Relaxed point defects in Dy5Si2BO13 (P21/m)

Each is one defect in a periodic cell, named by the atoms that it adds and removes. Nearby atoms may have rearranged, and its site needn't be the most stable one. Unless it was free, the lattice is the bulk crystal's, which may come from another functional.

One B vacancy (B5Dy30O78Si12, charge -3), relaxed in r2SCAN:
125
Lattice="-9.1554 -6.7213 -0.0571 4.5052 -6.7213 -7.9761 4.6501 -6.7213 8.0333" pbc="T T T"
Dy 2.304 -8.344 -7.939
O -2.705 -13.045 -5.993
O -2.686 -10.475 -5.957
Dy 0.024 -10.123 -5.784
O 3.819 -7.116 -5.362
O 1.505 -8.311 -5.349
O 3.854 -9.722 -5.142
Si -2.617 -11.776 -4.975
O 1.468 -11.74 -4.763
Si 3.005 -8.39 -4.772
O 1.46 -5.03 -4.802
O -1.171 -11.807 -4.246
O -0.842 -8.476 -4.16
O -0.772 -15.1 -4.051
O -3.822 -11.786 -3.897
O -3.443 -15.054 -3.772
O -3.484 -8.318 -3.784
Si 1.485 -11.741 -3.152
Si 1.469 -5.037 -3.178
Si -2.015 -8.462 -3.078
O 3.026 -8.315 -3.146
Si -1.997 -15.09 -3.031
O 0.65 -6.351 -2.717
O 0.667 -3.726 -2.69
O 0.714 -13.036 -2.559
O 0.694 -10.457 -2.554
Dy 4.549 -13.458 -2.529
Dy -4.592 -13.424 -2.453
O 2.99 -11.738 -2.532
Dy -4.599 -10.078 -2.514
Dy 4.556 -10.062 -2.473
O 2.954 -5.047 -2.518
Dy -4.565 -6.708 -2.391
O -2.141 -9.794 -2.146
O -2.074 -16.389 -2.043
O -2.036 -13.837 -1.987
O -1.884 -7.274 -1.986
Dy 1.157 -15.133 -1.849
Dy -1.172 -11.777 -1.834
Dy 7.92 -11.74 -1.766
Dy 1.143 -8.367 -1.835
Dy -1.269 -5.062 -1.781
Dy 1.138 -1.711 -1.789
O -3.461 -5.066 -1.713
O -3.772 -11.758 -1.174
O 5.376 -11.748 -1.147
O 4.868 -15.086 -0.962
O -4.278 -8.449 -0.98
O 4.874 -8.393 -0.936
O 2.806 -13.886 -0.762
O -6.34 -9.654 -0.789
O -6.336 -7.231 -0.757
O 2.801 -16.31 -0.685
O 2.822 -9.6 -0.723
O 2.818 -7.166 -0.69
B 3.558 -15.079 -0.257
B -5.595 -8.444 -0.285
B 3.563 -8.398 -0.233
Dy 2.246 -11.752 -0.09
O -0.042 -18.479 -0.025
Dy 2.237 -18.498 0.003
O -0.024 -15.189 -0.029
O 0.025 -11.757 0.006
Dy -2.156 -8.464 0.05
O 0.061 -8.363 0.003
O 0.076 -5.033 -0.016
Dy 2.246 -5.039 -0.013
Dy -2.235 -15.118 0.061
O 0.027 -1.638 0.052
B -3.57 -11.763 0.262
B 5.567 -11.754 0.287
O -2.839 -12.993 0.727
O -2.813 -10.575 0.744
O 6.332 -12.949 0.76
O 6.315 -10.53 0.761
O -2.612 -6.56 0.863
O -5.052 -5.047 0.948
O -2.656 -3.516 0.861
O -4.867 -11.752 0.992
O 4.267 -11.769 1.018
O 3.722 -15.061 1.182
O -5.449 -8.454 1.159
O 3.727 -8.397 1.21
Dy -1.312 -5.019 1.687
Dy 1.184 -15.136 1.789
Dy -1.118 -11.758 1.845
Dy -7.97 -8.401 1.809
Dy 1.209 -8.39 1.822
Dy 7.999 -11.785 1.855
O 2.042 -13.045 1.977
O 2.08 -10.468 1.977
O 2.093 -6.33 2.091
O 2.063 -3.761 2.058
Dy -4.46 -6.669 2.199
Dy -4.537 -13.44 2.431
O -0.695 -9.564 2.404
O -3.001 -15.168 2.484
O -0.719 -13.929 2.456
Dy 4.551 -13.457 2.539
Dy -4.53 -10.06 2.479
Dy 4.553 -10.095 2.487
O -2.993 -8.444 2.626
O -0.696 -16.492 2.709
O -0.632 -7.007 2.912
Si 1.901 -11.756 2.974
Si -1.512 -15.16 3.138
Si 2.057 -5.03 3.071
Si -1.479 -8.372 3.175
O -2.94 -11.802 3.259
O -5.632 -11.741 3.73
O 0.489 -11.743 3.737
O 3.282 -11.761 3.846
O 3.849 -8.375 3.914
O 1.212 -8.575 4.244
O 0.921 -5.009 4.186
O -1.533 -15.087 4.752
O -1.478 -8.536 4.789
Si -3.007 -11.792 4.881
Si 2.651 -8.392 4.98
O -3.846 -13.087 5.378
O -3.838 -10.483 5.351
O -1.546 -11.785 5.596
Dy 0.082 -10.13 5.655
O 2.503 -7.031 5.862
O 2.799 -9.555 6.09

One B vacancy (B5Dy30O78Si12, charge -2, atomic moments summing to 0.8 μB), loosely relaxed in r2SCAN:
125
Lattice="-9.1554 -6.7213 -0.0571 4.5052 -6.7213 -7.9761 4.6501 -6.7213 8.0333" pbc="T T T"
O -2.661 -13.041 -6.001
O -2.652 -10.465 -5.931
Dy -0.064 -10.109 -5.652
O 1.509 -8.353 -5.472
O 3.812 -7.109 -5.367
O 3.812 -9.715 -5.343
Si -2.619 -11.783 -4.967
O 1.484 -11.746 -4.761
Si 2.998 -8.409 -4.836
O 1.461 -5.045 -4.803
O -1.171 -11.797 -4.235
O -0.784 -15.1 -4.067
O -0.81 -8.44 -4.116
O -3.841 -11.801 -3.919
O -3.468 -15.098 -3.798
O -3.47 -8.313 -3.79
O 3.003 -8.392 -3.209
Si 1.471 -5.038 -3.178
Si -2.017 -15.102 -3.055
Si 1.482 -11.748 -3.147
Si -2.014 -8.445 -3.063
O 0.661 -6.35 -2.693
O 0.668 -3.723 -2.696
O 0.705 -13.037 -2.55
O 0.678 -10.457 -2.58
Dy 4.543 -13.461 -2.508
O 2.983 -11.745 -2.515
Dy -4.595 -10.077 -2.522
O 2.957 -5.041 -2.522
Dy 4.562 -10.078 -2.432
Dy -4.546 -6.691 -2.39
Dy 4.548 -6.713 -2.418
O -2.08 -16.393 -2.053
O -2.132 -9.783 -2.139
O -2.072 -13.84 -2.019
O -1.911 -7.258 -1.967
Dy -8.01 -8.412 -1.868
Dy 1.153 -15.135 -1.844
Dy -1.185 -11.786 -1.822
Dy 7.944 -11.731 -1.752
Dy 1.141 -8.377 -1.826
Dy -1.26 -5.067 -1.773
O -3.461 -5.043 -1.635
O -3.778 -11.765 -1.185
O 5.383 -11.751 -1.151
O -4.275 -8.447 -0.99
O 4.869 -15.095 -0.936
O 4.866 -8.395 -0.941
O -6.349 -9.641 -0.787
O -6.322 -7.214 -0.753
O 2.793 -16.313 -0.678
O 2.811 -13.891 -0.747
O 2.818 -9.606 -0.719
O 2.818 -7.173 -0.714
B -5.588 -8.436 -0.291
B 3.551 -15.092 -0.238
B 3.558 -8.397 -0.234
Dy 2.244 -11.76 -0.078
O -0.013 -18.452 -0.009
Dy 2.255 -18.483 -0.002
O -0.034 -15.177 -0.028
O 0.026 -11.753 0.01
O 0.049 -8.362 0.018
O 0.072 -5.017 0
Dy 2.253 -5.038 -0.026
O 0.01 -1.587 0.02
Dy -2.242 -15.112 0.05
Dy 6.956 -15 0.075
Dy -2.168 -8.471 0.057
B -3.572 -11.767 0.253
B 5.577 -11.742 0.282
O -2.834 -12.993 0.719
O 6.351 -12.939 0.741
O -2.81 -10.58 0.732
O 6.324 -10.523 0.755
O -2.595 -6.538 0.866
O -2.728 -3.582 0.876
O -4.869 -11.757 0.985
O 4.28 -11.766 1.015
O -5.003 -5 0.969
O 3.7 -15.078 1.204
O -5.435 -8.447 1.151
O 3.721 -8.392 1.21
Dy 1.18 -15.132 1.788
Dy -7.959 -8.395 1.767
Dy 1.218 -8.401 1.829
Dy -1.218 -5.139 1.761
Dy -1.122 -11.763 1.85
Dy 8.007 -11.764 1.861
O 2.052 -13.044 1.984
O 2.091 -10.473 1.995
O 2.072 -3.753 2.049
O 2.065 -6.319 2.071
Dy -4.454 -6.678 2.21
Dy -4.539 -13.438 2.434
O -0.684 -9.593 2.434
O -2.998 -15.162 2.49
O -0.714 -13.92 2.459
Dy 4.545 -13.452 2.522
Dy -4.539 -10.057 2.472
Dy 4.558 -10.091 2.496
O -2.984 -8.45 2.608
O -0.686 -16.48 2.719
O -0.622 -7.037 2.913
Si 1.913 -11.762 2.992
Si -1.509 -15.149 3.142
Si 2.043 -5.024 3.062
Si -1.48 -8.398 3.181
O -2.949 -11.794 3.252
O -5.656 -11.748 3.736
O 0.51 -11.752 3.77
O 3.302 -11.77 3.851
O 3.85 -8.373 3.932
O 0.86 -5.004 4.135
O 1.215 -8.547 4.261
O -1.521 -15.072 4.756
O -1.482 -8.535 4.794
Si -3.001 -11.783 4.875
Si 2.655 -8.392 5
O -3.842 -10.478 5.343
O -3.847 -13.073 5.372
O -1.539 -11.775 5.588
Dy 0.09 -10.13 5.653
O 2.517 -7.046 5.917
O 2.778 -9.564 6.108

One interstitial O atom (B6Dy30O79Si12, charge -2), loosely relaxed in r2SCAN:
127
Lattice="-9.1554 -6.7213 -0.0571 4.5052 -6.7213 -7.9761 4.6501 -6.7213 8.0333" pbc="T T T"
O -2.609 -13.084 -6.032
O -2.687 -10.514 -6.027
Dy -0.034 -10.092 -5.55
O 1.509 -8.409 -5.545
O 3.824 -7.15 -5.464
O 3.792 -9.745 -5.293
Si -2.667 -11.794 -5.032
Si 2.982 -8.399 -4.867
O 1.503 -11.8 -4.809
O 1.535 -5.221 -4.754
O -1.209 -11.775 -4.303
O -0.9 -15.11 -4.167
O -0.764 -8.406 -4.058
O -3.856 -11.833 -3.952
O -3.454 -8.37 -3.813
O 5.621 -8.437 -3.736
Si 1.465 -11.812 -3.186
O 2.949 -8.331 -3.24
Si -2.072 -15.149 -3.081
Si -2.014 -8.394 -3.054
Si 1.501 -5.095 -3.141
O 0.696 -3.707 -2.835
O 0.619 -13.115 -2.736
O 0.662 -10.493 -2.682
O 2.935 -11.81 -2.499
Dy -4.629 -10.07 -2.548
Dy 4.469 -10.104 -2.474
Dy -4.572 -6.69 -2.461
O 2.978 -5.051 -2.464
Dy 4.55 -6.741 -2.359
O 0.697 -6.305 -2.441
Dy 4.607 -13.425 -2.315
O -2.024 -16.422 -2.076
O -2.134 -13.865 -2.075
O -2.09 -9.694 -2.074
O -2.052 -7.147 -1.998
Dy -1.268 -11.788 -1.907
Dy -8.069 -8.338 -1.938
Dy -1.244 -5.045 -1.882
Dy 1.111 -15.117 -1.827
Dy 7.919 -11.823 -1.762
Dy 1.121 -8.439 -1.783
O -3.72 -11.722 -1.234
O -3.722 -5.004 -1.223
O 5.403 -11.666 -1.143
O -4.31 -8.445 -1.017
O 4.813 -15.178 -0.924
O 4.845 -8.476 -0.934
O 2.753 -16.377 -0.773
O -6.394 -9.63 -0.821
O -6.35 -7.206 -0.752
O 2.771 -9.654 -0.744
O 2.828 -7.226 -0.669
O 2.755 -13.957 -0.636
B -5.624 -8.446 -0.309
B 3.503 -15.202 -0.237
O -0.073 -12.051 -0.196
B 3.539 -8.484 -0.206
O -0.013 -18.439 -0.018
O -0.035 -15.221 0.009
Dy -2.236 -15.128 0.029
Dy 2.15 -11.832 -0.038
O -0.045 -8.595 0.031
Dy -2.241 -8.41 0.042
Dy 2.219 -5.07 -0.04
O -0.001 -4.988 -0.049
O -0.021 -1.717 -0.021
B -3.537 -11.747 0.218
B -3.578 -5.022 0.212
B 5.576 -11.676 0.308
O -2.862 -13.002 0.654
O 6.286 -12.951 0.714
O -2.742 -10.567 0.717
O -2.852 -6.261 0.682
O -2.818 -3.832 0.713
O 6.399 -10.536 0.791
O -4.857 -11.702 0.923
O -4.894 -5.027 0.917
O 4.268 -11.631 1.036
O -5.45 -8.475 1.137
O 3.652 -15.235 1.211
O 3.687 -8.527 1.242
O 1.275 -10.853 1.713
Dy 1.234 -15.077 1.796
Dy -0.998 -11.739 1.752
Dy -1.159 -5.064 1.775
Dy 1.179 -1.729 1.786
Dy 8.002 -11.762 1.864
Dy 1.207 -8.569 1.935
O 2.074 -6.379 2.015
O 2.011 -3.821 2.031
O 2.175 -13.042 2.075
O -2.933 -15.107 2.428
Dy 4.501 -13.447 2.379
O -0.715 -7.196 2.418
Dy -4.598 -6.744 2.372
Dy 4.596 -6.749 2.366
O -0.629 -13.848 2.511
Dy -4.521 -10.11 2.498
O -3.007 -8.409 2.498
Dy 4.681 -10.073 2.731
O -0.697 -16.469 2.791
O -0.761 -9.768 2.964
Si 2.008 -5.108 3.039
Si -1.471 -15.083 3.131
Si 2.038 -11.579 3.056
O -2.964 -11.954 3.183
Si -1.532 -8.359 3.189
O 2.537 -9.852 3.407
O 3.527 -11.972 3.784
O 3.46 -5.084 3.786
O 0.783 -5.087 4.078
O 0.871 -11.83 4.167
O 4.119 -8.149 4.154
O 1.119 -8.145 4.275
O -1.528 -14.974 4.749
Si -2.973 -11.729 4.786
Si 2.651 -8.504 4.821
O -1.536 -8.157 4.793
O -3.763 -10.332 5.049
Dy 0.047 -10.06 5.43
O -1.496 -11.723 5.462
O -3.774 -12.875 5.6
O 2.571 -9.677 5.988
O 2.585 -7.176 5.991
Dy -2.312 -11.8 7.884
Dy 2.405 -8.394 7.989

One interstitial O atom (B6Dy30O79Si12, charge -1, atomic moments summing to 0.9 μB), loosely relaxed in r2SCAN:
127
Lattice="-9.1554 -6.7213 -0.0571 4.5052 -6.7213 -7.9761 4.6501 -6.7213 8.0333" pbc="T T T"
Dy 2.24 -8.391 -7.934
O -2.599 -13.079 -6.031
O -2.634 -10.51 -6
Dy -0.049 -10.109 -5.536
O 1.511 -8.428 -5.521
O 3.815 -7.167 -5.488
O 3.801 -9.754 -5.265
Si -2.657 -11.803 -5.014
Si 2.989 -8.407 -4.851
O 1.492 -11.834 -4.804
O 1.521 -5.223 -4.749
O -1.206 -11.804 -4.271
O -0.842 -15.096 -4.123
O -0.771 -8.406 -4.066
O -3.877 -11.83 -3.969
O -3.46 -8.371 -3.816
O 5.651 -8.394 -3.755
Si 1.47 -11.796 -3.184
O 2.969 -8.314 -3.229
Si -2.053 -15.116 -3.076
Si -2.018 -8.392 -3.058
Si 1.495 -5.088 -3.136
O 0.682 -3.704 -2.837
O 0.669 -10.47 -2.699
O 0.645 -13.073 -2.635
O 2.951 -11.779 -2.517
Dy -4.619 -10.075 -2.544
Dy 4.505 -10.078 -2.485
O 2.975 -5.037 -2.466
Dy -4.58 -6.708 -2.446
Dy 4.556 -6.725 -2.36
O 0.699 -6.298 -2.427
Dy 4.58 -13.418 -2.331
O -2.056 -16.401 -2.076
O -2.112 -13.845 -2.056
O -2.09 -9.693 -2.077
O -2.062 -7.147 -1.999
Dy -1.239 -11.772 -1.87
Dy -8.04 -8.376 -1.909
Dy -1.233 -5.035 -1.862
Dy 1.13 -15.12 -1.83
Dy 1.136 -8.425 -1.79
Dy 7.969 -11.734 -1.741
O -3.716 -11.721 -1.228
O -3.706 -4.991 -1.247
O 5.364 -11.67 -1.127
O 4.848 -15.188 -0.955
O -4.313 -8.451 -1.006
O 4.857 -8.452 -0.94
O 2.771 -16.367 -0.77
O -6.397 -9.631 -0.802
O 2.81 -13.95 -0.668
O 2.79 -9.644 -0.74
O -6.353 -7.209 -0.742
O 2.827 -7.217 -0.668
B 3.541 -15.203 -0.251
B -5.624 -8.447 -0.297
B 3.553 -8.465 -0.211
O -0.035 -11.991 -0.122
Dy 2.224 -11.842 -0.114
O 0.01 -18.431 0.007
O -0.039 -15.215 -0.01
Dy -2.242 -15.124 0.039
O -0.047 -8.552 0.014
Dy -2.243 -8.405 0.033
Dy 2.216 -5.066 -0.043
O 0.007 -4.98 -0.031
O -0.048 -1.727 -0.028
B -3.541 -11.743 0.222
B -3.566 -5.017 0.196
B 5.556 -11.689 0.316
O -2.85 -12.992 0.669
O 6.262 -12.958 0.739
O -2.754 -10.561 0.723
O -2.842 -6.257 0.661
O -2.81 -3.829 0.707
O 6.374 -10.542 0.8
O -4.86 -11.71 0.925
O -4.882 -5.026 0.901
O 4.245 -11.646 1.049
O -5.45 -8.473 1.149
O 3.7 -15.23 1.194
O 3.713 -8.493 1.231
O 1.198 -10.886 1.61
Dy 1.212 -15.119 1.785
Dy -1.066 -11.75 1.804
Dy -1.161 -5.06 1.778
Dy 1.174 -1.723 1.774
Dy 7.988 -11.777 1.872
Dy 1.193 -8.506 1.864
O 2.17 -13.083 2.026
O 2.06 -6.359 2.009
O 2.027 -3.801 2.048
Dy 4.518 -13.46 2.406
O -0.698 -7.185 2.437
Dy -4.595 -6.74 2.353
Dy 4.583 -6.738 2.378
O -2.962 -15.111 2.465
O -0.653 -13.873 2.494
Dy -4.537 -10.112 2.488
O -2.999 -8.412 2.487
Dy 4.668 -10.1 2.696
O -0.701 -16.474 2.756
Si 2.013 -11.723 3.022
O 2.437 -10.073 3.027
O -0.74 -9.758 2.953
Si 2.01 -5.095 3.044
Si -1.483 -15.104 3.136
O -2.977 -11.919 3.198
Si -1.527 -8.36 3.178
O 3.47 -12.037 3.843
O 3.459 -5.092 3.793
O 0.792 -11.882 4.089
O 3.997 -8.208 4.103
O 0.789 -5.089 4.086
O 1.2 -8.171 4.262
O -1.516 -15.002 4.755
Si -2.988 -11.754 4.81
O -1.529 -8.168 4.783
Si 2.654 -8.31 4.992
O -3.799 -10.383 5.143
Dy 0.062 -10.063 5.398
O -1.509 -11.737 5.481
O -3.799 -12.94 5.554
O 2.58 -9.645 5.93
O 2.582 -7.08 6.088
Dy -2.288 -11.785 7.9

One interstitial Dy atom (B6Dy31O78Si12, charge +3), loosely relaxed in r2SCAN:
127
Lattice="-9.1554 -6.7213 -0.0571 4.5052 -6.7213 -7.9761 4.6501 -6.7213 8.0333" pbc="T T T"
O -2.529 -13.053 -6.034
Dy -5.817 -11.585 -5.867
O -2.455 -10.443 -5.823
O 3.844 -7.213 -5.734
O 1.552 -8.478 -5.49
Dy -0.067 -10.139 -5.306
O 3.873 -9.797 -5.119
Si -2.622 -11.82 -4.958
Si 3.06 -8.399 -4.894
O 1.466 -11.921 -4.78
O 1.449 -5.175 -4.729
O -0.814 -15.057 -4.099
O -1.219 -11.902 -4.141
O -3.965 -11.837 -4.063
O -0.801 -8.335 -4.079
O -3.487 -14.956 -3.837
O -3.483 -8.315 -3.796
O 3.021 -8.152 -3.284
Si 1.497 -11.772 -3.166
Si -2.049 -14.965 -3.079
Si -2.041 -8.34 -3.058
Si 1.463 -5.094 -3.106
O 0.697 -10.391 -2.84
O 0.654 -3.752 -2.706
O 3.013 -11.73 -2.583
Dy 4.493 -13.429 -2.456
Dy -4.567 -10.044 -2.547
Dy 4.495 -10.006 -2.512
O 0.652 -6.325 -2.475
O 2.972 -5.023 -2.52
Dy -4.587 -13.393 -2.372
O 0.707 -12.968 -2.427
Dy -4.576 -6.692 -2.358
Dy 7.65 -11.545 -2.18
O -2.16 -16.27 -2.105
O -2.052 -9.655 -2.086
O -2.09 -13.75 -2.012
Dy -7.88 -8.512 -1.99
O -2.085 -7.091 -2.008
Dy 1.063 -15.094 -1.814
Dy -1.174 -11.717 -1.755
Dy 1.145 -8.394 -1.821
Dy -1.212 -5.03 -1.755
O -3.697 -11.658 -1.219
O -3.748 -4.954 -1.219
O 5.466 -11.694 -1.145
O -4.273 -8.436 -0.993
O -6.298 -9.649 -0.874
O 4.836 -8.426 -0.935
O 2.786 -9.629 -0.772
O 2.864 -13.846 -0.684
O -6.306 -7.204 -0.721
O 2.808 -7.199 -0.668
O 2.461 -16.163 -0.37
B 3.467 -15.123 -0.262
B -5.583 -8.447 -0.302
B 3.533 -8.443 -0.233
Dy 8.52 -13.455 -0.052
Dy 2.22 -5.06 -0.063
Dy 2.356 -18.39 0.024
O -0.134 -15.15 -0.044
Dy 2.261 -11.773 -0.032
Dy -2.235 -8.408 0.014
O -0.033 -8.434 0.015
O 0.03 -5.044 0.027
O 0.195 -1.895 -0.002
Dy 6.265 -15.377 0.13
Dy -2.279 -15.103 0.052
O 0.053 -11.672 0.052
B -3.56 -11.716 0.227
B -3.557 -5.06 0.225
B 5.645 -11.717 0.303
O 0.126 -18.303 0.355
O -2.846 -6.301 0.65
O -2.842 -12.956 0.682
O 6.447 -12.979 0.724
O -2.741 -3.927 0.746
O -2.799 -10.544 0.785
O -4.87 -11.728 0.925
O 6.379 -10.543 0.856
O 4.346 -11.776 1.018
O -4.835 -4.988 0.976
O 4.124 -15.16 1.072
O -5.447 -8.521 1.153
O 3.681 -8.5 1.224
Dy 1.157 -15.202 1.711
Dy -1.146 -11.771 1.841
Dy -7.796 -8.491 1.832
Dy 1.2 -8.459 1.791
Dy -1.143 -5.068 1.822
O 2.16 -13.166 2
O 2.036 -6.383 1.992
O 2.053 -3.833 2.039
O 2.06 -10.565 2.062
Dy -4.574 -6.755 2.337
O -0.668 -13.871 2.352
O -2.948 -8.406 2.444
Dy 4.617 -6.767 2.352
O -2.97 -15.155 2.469
Dy 4.595 -13.473 2.488
Dy -4.471 -10.109 2.453
Dy 4.573 -10.118 2.537
O -0.647 -7.085 2.705
O -0.649 -9.72 2.803
O -0.643 -16.372 2.873
Si 2.019 -11.894 3.018
Si 2.064 -5.128 2.993
Si -1.49 -15.007 3.122
Si -1.508 -8.375 3.175
O -2.973 -12.048 3.374
O -5.6 -11.863 3.617
O 3.421 -11.834 3.839
O 0.71 -11.927 3.958
O 3.982 -8.31 4.091
O 1.282 -8.293 4.208
O 1.093 -5.057 4.277
O -1.517 -14.824 4.727
O -1.572 -8.378 4.793
Si -3.078 -11.778 4.975
Si 2.683 -8.368 5.037
O -3.948 -10.412 5.192
Dy 0.095 -10.119 5.182
O -1.591 -11.635 5.637
O -3.928 -12.909 5.847
O 2.52 -9.691 5.972
O 2.606 -7.134 6.143
O 0.121 -8.598 6.775

One interstitial Dy atom (B6Dy31O78Si12, charge +2, atomic moments summing to 1 μB), loosely relaxed in r2SCAN:
127
Lattice="-9.1554 -6.7213 -0.0571 4.5052 -6.7213 -7.9761 4.6501 -6.7213 8.0333" pbc="T T T"
Dy -2.236 -11.667 -7.987
O -2.446 -13.074 -5.972
Dy -5.803 -11.601 -5.78
O -2.368 -10.416 -5.765
O 3.849 -7.18 -5.668
O 1.566 -8.475 -5.492
Dy -0.042 -10.129 -5.291
O 3.876 -9.782 -5.145
Si -2.578 -11.812 -4.936
Si 3.065 -8.391 -4.884
O 1.493 -11.934 -4.767
O 1.412 -5.189 -4.72
O -0.785 -15.045 -4.053
O -1.18 -11.892 -4.104
O -3.927 -11.823 -4.05
O -0.762 -8.312 -4.041
O -3.476 -14.986 -3.85
O -3.468 -8.307 -3.797
O 3.021 -8.179 -3.269
Si 1.511 -11.784 -3.154
Si -2.05 -14.958 -3.073
Si -2.03 -8.329 -3.05
Si 1.447 -5.08 -3.102
O 0.719 -10.396 -2.835
O 0.648 -3.734 -2.708
O 3.022 -11.741 -2.563
Dy -4.573 -10.031 -2.556
O 2.98 -5.012 -2.573
Dy 4.489 -10.005 -2.511
Dy -4.577 -13.397 -2.382
Dy 4.532 -13.441 -2.41
O 0.72 -12.973 -2.402
Dy -4.585 -6.695 -2.361
O 0.663 -6.295 -2.413
Dy 7.584 -11.521 -2.265
O -2.053 -9.649 -2.084
O -2.147 -16.216 -2.039
O -2.132 -13.715 -2.036
Dy -7.943 -8.475 -1.969
O -2.092 -7.086 -1.994
Dy 1.075 -15.11 -1.828
Dy 1.138 -8.394 -1.832
Dy -1.177 -11.711 -1.75
Dy -1.226 -5.023 -1.745
O -3.716 -11.647 -1.229
O -3.775 -4.971 -1.205
O 5.435 -11.671 -1.145
O -4.295 -8.439 -0.993
O -6.342 -9.636 -0.852
O 4.828 -8.428 -0.928
O 2.773 -9.628 -0.772
O 2.907 -13.854 -0.678
O -6.333 -7.202 -0.693
O 2.807 -7.198 -0.681
O 2.476 -16.167 -0.375
B 3.5 -15.14 -0.253
B -5.602 -8.451 -0.289
B 3.522 -8.443 -0.238
O -0.121 -15.136 -0.054
Dy 8.518 -13.225 -0.099
Dy 2.204 -5.064 -0.085
O 0.038 -1.822 -0.051
Dy 2.261 -11.786 -0.04
O -0.048 -8.455 -0.011
Dy -2.247 -8.41 0.023
O 0.025 -4.995 0.025
Dy 6.364 -15.367 0.102
Dy -2.27 -15.126 0.051
O 0.054 -11.673 0.053
B -3.572 -11.716 0.215
B -3.541 -5.064 0.236
B 5.648 -11.714 0.304
O 0.311 -18.264 0.628
O -2.842 -12.962 0.658
O 6.403 -12.987 0.735
O -2.838 -6.31 0.656
O -2.697 -3.937 0.714
O -2.811 -10.552 0.779
O -4.88 -11.738 0.906
O 6.385 -10.553 0.877
O 4.331 -11.753 1.014
O -4.798 -4.978 1.011
O 4.141 -15.184 1.079
O -5.444 -8.522 1.161
O 3.657 -8.502 1.222
Dy 1.159 -15.239 1.706
Dy -1.153 -11.788 1.833
Dy -7.847 -8.464 1.772
Dy 1.18 -8.475 1.767
Dy -1.123 -5.083 1.829
O 1.934 -6.356 1.907
O 2.156 -13.189 1.995
O 2.067 -3.8 2.046
O 2.047 -10.585 2.061
Dy 4.635 -6.784 2.321
O -0.667 -13.885 2.359
Dy 4.598 -13.478 2.437
Dy -4.573 -6.765 2.363
O -2.965 -15.17 2.474
Dy -4.509 -10.129 2.466
Dy 4.567 -10.125 2.542
O -2.969 -8.438 2.459
O -0.669 -7.139 2.619
O -0.673 -9.754 2.811
O -0.635 -16.371 2.92
Si 2.04 -5.138 2.949
Si 2.018 -11.915 3.016
Si -1.495 -15.008 3.141
Si -1.518 -8.398 3.168
O -2.965 -12.076 3.359
O 3.543 -5.255 3.586
O 3.419 -11.852 3.836
O 0.714 -11.945 3.964
O 3.972 -8.319 4.072
O 1.266 -8.315 4.155
O 1.031 -5.082 4.209
O -1.533 -14.822 4.745
O -1.553 -8.358 4.787
Si -3.075 -11.775 4.956
Si 2.659 -8.376 5.002
O -3.939 -10.398 5.108
Dy 0.103 -10.122 5.182
O -1.589 -11.626 5.625
O -3.908 -12.891 5.838
O 2.497 -9.718 5.918
O 2.531 -7.156 6.095
O 0.156 -8.626 6.791
